Relaxed structures: P63/mmc Mg(0001) on Pbam Ca2SnO4(010)

13 cells of Mg(0001) on 6 of Ca2SnO4(010), with [2-750] along [103]; the film is strained by +1.5% and −0.1% in the plane and −0.2% along its normal. The learned potential PET-MAD placed the film on the substrate, for up to three pairs of terminations. DFT then relaxed up to 6 Å on each side of the interface, with the rest of the substrate held and the rest of the film rigid, and the same atoms of each slab alone.

The interface (Ca48Mg65O96Sn24), relaxed in r2SCAN+rVV10:
233
Lattice="9.8038 5.7479 0 -9.8038 5.7479 0 0 0 44.8" pbc="T T F"
O 0 1.084 6.839
O -6.536 6.832 6.839
O -3.268 6.832 6.839
O 0 6.832 6.839
O 3.268 6.832 6.839
O 6.536 6.832 6.839
Sn -8.171 5.712 7.45
Sn -4.903 5.712 7.45
Sn -1.635 5.712 7.45
Sn 1.633 5.712 7.45
Sn 4.901 5.712 7.45
Sn 8.169 5.712 7.45
O -6.536 4.421 7.817
O -3.268 4.421 7.817
O 0 4.421 7.817
O 3.268 4.421 7.817
O 6.536 4.421 7.817
O 0 10.169 7.817
Ca -3.268 2.467 9.02
Ca 0 2.467 9.02
Ca 3.268 2.467 9.02
Ca -3.268 8.215 9.02
Ca 0 8.215 9.02
Ca 3.268 8.215 9.02
O -8.171 6.543 9.275
O -4.904 6.543 9.275
O -1.635 6.543 9.275
O 1.632 6.543 9.275
O 4.9 6.543 9.275
O 8.168 6.543 9.275
O -4.904 3.655 10.286
O -1.636 3.655 10.286
O 1.632 3.655 10.286
O 4.9 3.655 10.286
O -1.636 9.403 10.286
O 1.632 9.403 10.286
Ca -6.537 5.342 10.472
Ca -3.269 5.342 10.472
Ca -0.001 5.342 10.472
Ca 3.267 5.342 10.472
Ca 6.535 5.342 10.472
Ca -0.001 11.09 10.472
O 0 1.569 11.718
O -6.536 7.317 11.718
O -3.268 7.317 11.718
O 0 7.317 11.718
O 3.268 7.317 11.718
O 6.536 7.317 11.718
Sn -4.902 2.874 12.16
Sn -1.634 2.874 12.16
Sn 1.634 2.874 12.16
Sn 4.902 2.874 12.16
Sn -1.634 8.622 12.16
Sn 1.634 8.622 12.16
O -6.536 4.179 12.635
O -3.268 4.179 12.635
O 0 4.179 12.635
O 3.268 4.179 12.635
O 6.536 4.179 12.635
O 0 9.927 12.635
Ca 0 0.403 13.919
Ca -6.536 6.151 13.919
Ca -3.268 6.151 13.919
Ca 0 6.151 13.919
Ca 3.268 6.151 13.919
Ca 6.536 6.151 13.919
O -1.634 2.088 14.03
O 1.634 2.088 14.03
O -4.902 7.836 14.03
O -1.634 7.836 14.03
O 1.634 7.836 14.03
O 4.902 7.836 14.03
O -8.17 4.962 15.13
O -4.902 4.962 15.13
O -1.634 4.962 15.13
O 1.634 4.962 15.13
O 4.902 4.962 15.13
O 8.17 4.962 15.13
Ca -3.268 3.277 15.241
Ca 0 3.277 15.241
Ca 3.268 3.277 15.241
Ca -3.268 9.024 15.241
Ca 0 9.024 15.241
Ca 3.268 9.024 15.241
O 0 1.305 16.525
O -6.536 7.053 16.525
O -3.268 7.053 16.525
O 0 7.053 16.525
O 3.268 7.053 16.525
O 6.536 7.053 16.525
Sn -8.17 5.748 17
Sn -4.902 5.748 17
Sn -1.634 5.748 17
Sn 1.634 5.748 17
Sn 4.902 5.748 17
Sn 8.17 5.748 17
O -6.536 4.443 17.475
O -3.268 4.443 17.475
O 0 4.443 17.475
O 3.268 4.443 17.475
O 6.536 4.443 17.475
O 0 10.191 17.475
Ca -3.268 2.471 18.759
Ca 0 2.471 18.759
Ca 3.268 2.471 18.759
Ca -3.268 8.219 18.759
Ca 0 8.219 18.759
Ca 3.268 8.219 18.759
O -8.17 6.534 18.871
O -4.902 6.534 18.871
O -1.634 6.534 18.871
O 1.634 6.534 18.871
O 4.902 6.534 18.871
O 8.17 6.534 18.871
O -4.904 3.661 19.967
O -1.631 3.661 19.969
O 1.635 3.659 19.966
O 4.904 3.66 19.962
O -1.631 9.405 19.972
O 1.633 9.406 19.977
Ca -6.537 5.345 20.064
Ca -3.267 5.344 20.059
Ca 0.002 5.348 20.074
Ca 3.269 5.345 20.061
Ca 6.538 5.344 20.059
Ca 0 11.093 20.067
O 0.002 1.565 21.362
O -6.527 7.312 21.356
O -3.262 7.312 21.359
O 0.002 7.311 21.378
O 3.264 7.316 21.366
O 6.531 7.316 21.356
Sn -1.632 2.865 21.821
Sn 1.64 2.858 21.816
Sn -4.897 8.611 21.813
Sn -1.629 8.61 21.827
Sn 1.63 8.615 21.834
Sn 4.9 8.619 21.822
O -6.538 4.18 22.325
O -3.264 4.175 22.314
O 0.012 4.173 22.325
O 3.272 4.172 22.312
O 6.537 4.174 22.314
O -0.004 9.924 22.326
Ca 0 0.393 23.623
Ca -6.534 6.163 23.607
Ca -3.235 6.158 23.582
Ca 3.244 6.163 23.58
Ca 6.534 6.17 23.569
O -1.639 2.094 23.696
O 1.654 2.087 23.694
Ca 0.015 6.149 23.661
O -4.888 7.859 23.7
O -1.635 7.854 23.715
O 1.632 7.857 23.723
O 4.894 7.869 23.708
Ca 0.025 3.372 24.728
Ca -3.278 3.423 24.785
Ca 3.31 3.424 24.765
O 4.88 5.13 24.846
Ca -3.285 9.193 24.765
Ca -0.023 9.16 24.794
Ca 3.271 9.192 24.778
O -8.187 5.025 24.887
O -1.601 4.993 24.868
O 1.656 4.989 24.912
O 8.145 5.042 24.876
O -4.862 5.113 24.865
Mg 4.805 6.033 26.644
Mg -4.737 5.92 26.691
Mg -1.474 5.262 26.832
Mg 8.009 5.514 26.815
Mg 1.703 5.143 26.921
Mg -8.2 5.349 26.872
Mg 1.197 8.001 27.749
Mg 2.777 2.155 27.818
Mg -0.125 2.253 27.789
Mg -1.742 8.038 27.768
Mg -3.084 2.435 27.883
Mg 5.379 3.324 27.892
Mg 3.909 9.014 27.926
Mg -2.419 4.976 29.907
Mg 2.962 6.362 29.857
Mg -0.808 10.239 29.88
Mg 6.008 5.505 29.959
Mg -5.437 5.932 29.962
Mg 0.69 4.136 30.057
Mg 1.379 0.985 30.24
Mg -0.141 7.112 30.281
Mg 2.128 9.43 30.301
Mg -1.586 1.862 30.38
Mg -4.608 2.788 30.45
Mg 3.681 3.334 30.374
Mg -3.144 8.068 30.395
Mg 0.151 2.335 32.788
Mg -2.865 3.219 32.788
Mg 5.43 3.661 32.788
Mg -5.882 4.103 32.788
Mg 2.414 4.546 32.788
Mg -0.603 5.43 32.788
Mg 7.693 5.872 32.788
Mg -3.619 6.314 32.788
Mg 4.676 6.756 32.788
Mg -6.636 7.198 32.788
Mg 1.659 7.641 32.788
Mg -1.357 8.525 32.788
Mg 0.905 10.736 32.788
Mg 1.399 0.997 35.377
Mg -1.618 1.881 35.377
Mg -4.634 2.765 35.377
Mg 3.661 3.207 35.377
Mg 0.645 4.091 35.377
Mg -2.372 4.976 35.377
Mg 5.924 5.418 35.377
Mg -5.388 5.86 35.377
Mg 2.907 6.302 35.377
Mg -0.109 7.186 35.377
Mg -3.126 8.071 35.377
Mg 2.153 9.397 35.377
Mg -0.863 10.282 35.377
Mg 0.152 2.335 37.984
Mg -2.864 3.219 37.984
Mg 5.431 3.661 37.984
Mg -5.881 4.104 37.984
Mg 2.415 4.546 37.984
Mg -0.602 5.43 37.984
Mg 7.694 5.872 37.984
Mg -3.618 6.314 37.984
Mg 4.677 6.756 37.984
Mg -6.635 7.198 37.984
Mg 1.66 7.641 37.984
Mg -1.356 8.525 37.984
Mg 0.906 10.736 37.984

The strained slab of P63/mmc Mg(0001) alone (Mg65), relaxed in r2SCAN+rVV10:
65
Lattice="9.8038 5.7479 0 -9.8038 5.7479 0 0 0 24" pbc="T T F"
Mg 0.182 2.322 6.809
Mg -2.836 3.208 6.809
Mg 5.459 3.651 6.808
Mg -5.851 4.092 6.81
Mg 2.445 4.535 6.809
Mg -0.572 5.42 6.81
Mg 7.723 5.86 6.814
Mg -3.589 6.306 6.809
Mg 4.705 6.748 6.811
Mg -6.605 7.19 6.806
Mg 1.689 7.63 6.811
Mg -1.326 8.518 6.814
Mg 0.935 10.726 6.811
Mg 1.423 0.983 9.415
Mg -1.594 1.868 9.415
Mg -4.61 2.75 9.417
Mg 3.684 3.192 9.415
Mg 0.668 4.079 9.414
Mg -2.35 4.964 9.414
Mg 5.949 5.403 9.415
Mg -5.365 5.848 9.413
Mg 2.932 6.287 9.415
Mg -0.086 7.173 9.416
Mg -3.102 8.06 9.415
Mg 2.18 9.381 9.414
Mg -0.836 10.267 9.416
Mg 0.18 2.323 11.997
Mg -2.837 3.208 11.997
Mg 5.459 3.65 11.997
Mg -5.853 4.092 11.997
Mg 2.442 4.534 11.997
Mg -0.575 5.418 11.997
Mg 7.721 5.861 11.997
Mg -3.591 6.303 11.997
Mg 4.705 6.745 11.997
Mg -6.608 7.187 11.997
Mg 1.688 7.629 11.997
Mg -1.329 8.513 11.997
Mg 0.934 10.724 11.997
Mg 1.427 0.985 14.586
Mg -1.589 1.869 14.586
Mg -4.606 2.753 14.586
Mg 3.69 3.196 14.586
Mg 0.673 4.08 14.586
Mg -2.343 4.964 14.586
Mg 5.952 5.406 14.586
Mg -5.36 5.849 14.586
Mg 2.936 6.291 14.586
Mg -0.081 7.175 14.586
Mg -3.098 8.059 14.586
Mg 2.181 9.386 14.586
Mg -0.835 10.27 14.586
Mg 0.181 2.323 17.194
Mg -2.836 3.208 17.194
Mg 5.459 3.65 17.194
Mg -5.853 4.092 17.194
Mg 2.443 4.534 17.194
Mg -0.574 5.418 17.194
Mg 7.722 5.861 17.194
Mg -3.59 6.303 17.194
Mg 4.705 6.745 17.194
Mg -6.607 7.187 17.194
Mg 1.689 7.629 17.194
Mg -1.328 8.514 17.194
Mg 0.935 10.724 17.194

The interface (Ca48Mg65O96Sn24), relaxed in r2SCAN+rVV10:
233
Lattice="9.8038 5.7479 0 -9.8038 5.7479 0 0 0 44.8" pbc="T T F"
O -4.905 3.879 6.866
O -1.637 3.879 6.866
O 1.631 3.879 6.866
O 4.899 3.879 6.866
O -1.637 9.627 6.866
O 1.631 9.627 6.866
Ca -6.538 5.237 7.102
Ca -3.27 5.237 7.102
Ca -0.002 5.237 7.102
Ca 3.266 5.237 7.102
Ca 6.534 5.237 7.102
Ca -0.002 10.985 7.102
O 0 1.515 8.171
O -6.536 7.263 8.171
O -3.268 7.263 8.171
O 0 7.263 8.171
O 3.268 7.263 8.171
O 6.536 7.263 8.171
Sn -1.634 2.851 8.601
Sn 1.634 2.851 8.601
Sn -4.902 8.599 8.601
Sn -1.634 8.599 8.601
Sn 1.634 8.599 8.601
Sn 4.902 8.599 8.601
O -6.537 4.139 9.182
O -3.268 4.139 9.182
O -0.001 4.139 9.182
O 3.267 4.139 9.182
O 6.535 4.139 9.182
O -0.001 9.887 9.182
Ca 0.001 0.41 10.423
Ca -6.535 6.158 10.423
Ca -3.267 6.158 10.423
Ca 0.001 6.158 10.423
Ca 3.269 6.158 10.423
Ca 6.537 6.158 10.423
O -1.634 2.075 10.483
O 1.634 2.075 10.483
O -4.902 7.823 10.483
O -1.634 7.823 10.483
O 1.634 7.823 10.483
O 4.902 7.823 10.483
O -8.171 4.96 11.6
O -4.903 4.96 11.6
O -1.635 4.96 11.6
O 1.633 4.96 11.6
O 4.901 4.96 11.6
O 8.169 4.96 11.6
Ca -3.268 3.277 11.696
Ca 0 3.277 11.696
Ca 3.268 3.277 11.696
Ca -3.268 9.024 11.696
Ca 0 9.024 11.696
Ca 3.268 9.024 11.696
O 0 1.305 12.98
O -6.536 7.053 12.98
O -3.268 7.053 12.98
O 0 7.053 12.98
O 3.268 7.053 12.98
O 6.536 7.053 12.98
Sn -8.17 5.748 13.455
Sn -4.902 5.748 13.455
Sn -1.634 5.748 13.455
Sn 1.634 5.748 13.455
Sn 4.902 5.748 13.455
Sn 8.17 5.748 13.455
O -6.536 4.443 13.93
O -3.268 4.443 13.93
O 0 4.443 13.93
O 3.268 4.443 13.93
O 6.536 4.443 13.93
O 0 10.191 13.93
Ca -3.268 2.471 15.214
Ca 0 2.471 15.214
Ca 3.268 2.471 15.214
Ca -3.268 8.219 15.214
Ca 0 8.219 15.214
Ca 3.268 8.219 15.214
O -8.17 6.534 15.325
O -4.902 6.534 15.325
O -1.634 6.534 15.325
O 1.634 6.534 15.325
O 4.902 6.534 15.325
O 8.17 6.534 15.325
O -4.902 3.66 16.425
O -1.634 3.66 16.425
O 1.634 3.66 16.425
O 4.902 3.66 16.425
O -1.634 9.408 16.425
O 1.634 9.408 16.425
Ca -6.536 5.345 16.536
Ca -3.268 5.345 16.536
Ca 0 5.345 16.536
Ca 3.268 5.345 16.536
Ca 6.536 5.345 16.536
Ca 0 11.093 16.536
O 0 1.569 17.82
O -6.536 7.317 17.82
O -3.268 7.317 17.82
O 0 7.317 17.82
O 3.268 7.317 17.82
O 6.536 7.317 17.82
Sn -4.902 2.874 18.295
Sn -1.634 2.874 18.295
Sn 1.634 2.874 18.295
Sn 4.902 2.874 18.295
Sn -1.634 8.622 18.295
Sn 1.634 8.622 18.295
O -6.536 4.179 18.77
O -3.268 4.179 18.77
O 0 4.179 18.77
O 3.268 4.179 18.77
O 6.536 4.179 18.77
O 0 9.927 18.77
Ca -0.005 0.417 20.027
Ca -6.538 6.162 20.03
Ca -3.256 6.162 20.047
Ca 6.529 6.168 20.038
Ca 0.004 6.154 20.058
Ca 3.264 6.157 20.05
O -1.634 2.095 20.166
O 1.63 2.098 20.164
O -4.9 7.846 20.164
O -1.629 7.845 20.166
O 1.632 7.833 20.163
O 4.899 7.833 20.158
O -8.186 4.987 21.228
O -4.9 4.998 21.229
Ca -3.265 3.319 21.318
Ca 3.264 3.275 21.33
O 4.898 4.94 21.295
O -1.617 5.001 21.285
O 1.667 4.963 21.307
O 8.136 4.987 21.263
Ca -3.262 9.035 21.32
Ca -0.004 9.048 21.334
Ca 3.269 9.057 21.303
Ca -0.003 3.302 21.363
O -6.556 7.064 22.637
O -3.267 7.079 22.642
O 3.289 7.074 22.634
O 6.498 7.098 22.623
O 0.004 1.329 22.668
O 0.024 7.059 22.679
Sn -8.184 5.72 23.121
Sn -4.903 5.757 23.115
Sn 4.899 5.82 23.108
Sn 8.188 5.807 23.115
Sn -1.625 5.754 23.193
Sn 1.618 5.76 23.174
O -6.531 4.418 23.482
O -3.273 4.447 23.521
O -0.028 10.162 23.516
O 0.001 4.41 23.594
O 3.29 4.516 23.802
O 6.539 4.556 23.756
Ca 3.226 2.355 24.746
Ca -3.291 8.192 24.728
Ca 3.325 8.325 24.732
Ca -0.025 2.417 24.835
Ca -3.317 2.634 24.791
Ca 0.071 8.216 24.756
O -4.91 6.656 24.942
O 7.998 6.738 24.938
O -8.209 6.555 24.972
O 4.915 6.604 25.05
O 1.825 6.692 24.998
O -1.617 6.766 24.985
Mg 6.587 5.524 25.753
Mg 3.253 5.463 25.877
Mg -8.179 5.488 26.705
Mg -4.909 6.09 26.866
Mg -1.713 6.585 27.033
Mg 5.47 3.51 27.72
Mg 0.278 4.437 27.671
Mg -1.147 9.691 27.664
Mg 1.29 7.601 27.751
Mg 3.891 9.204 27.832
Mg -0.775 1.372 27.854
Mg 2.542 2.637 27.853
Mg -2.805 3.769 27.851
Mg 4.582 6.665 29.785
Mg -6.679 6.149 29.903
Mg -3.644 7.083 29.889
Mg 6.899 4.53 30.233
Mg -1.402 4.953 30.25
Mg 1.643 5.705 30.181
Mg -0.673 7.965 30.188
Mg 0.114 11.071 30.169
Mg -2.274 1.858 30.314
Mg 0.8 2.66 30.287
Mg 3.905 3.567 30.345
Mg 2.314 8.85 30.335
Mg -4.46 4.062 30.358
Mg -0.404 1.37 32.779
Mg 2.612 2.254 32.779
Mg -2.666 3.58 32.779
Mg 0.35 4.465 32.779
Mg -7.946 4.907 32.779
Mg 3.367 5.349 32.779
Mg -4.929 5.791 32.779
Mg 6.383 6.233 32.779
Mg -1.912 6.676 32.779
Mg 1.104 7.56 32.779
Mg 4.121 8.444 32.779
Mg -4.175 8.886 32.779
Mg -1.158 9.771 32.779
Mg -2.173 1.824 35.367
Mg 0.843 2.708 35.367
Mg 3.86 3.592 35.367
Mg -4.435 4.035 35.367
Mg 6.877 4.477 35.367
Mg -1.419 4.919 35.367
Mg 1.598 5.803 35.367
Mg -6.698 6.245 35.367
Mg 4.614 6.687 35.367
Mg -3.681 7.13 35.367
Mg -0.665 8.014 35.367
Mg 2.352 8.898 35.367
Mg 0.089 11.109 35.367
Mg -0.403 1.37 37.975
Mg 2.613 2.254 37.975
Mg -2.666 3.58 37.975
Mg 0.351 4.465 37.975
Mg -7.944 4.907 37.975
Mg 3.367 5.349 37.975
Mg -4.928 5.791 37.975
Mg 6.384 6.233 37.975
Mg -1.911 6.675 37.975
Mg 1.105 7.56 37.975
Mg 4.122 8.444 37.975
Mg -4.174 8.886 37.975
Mg -1.157 9.771 37.975
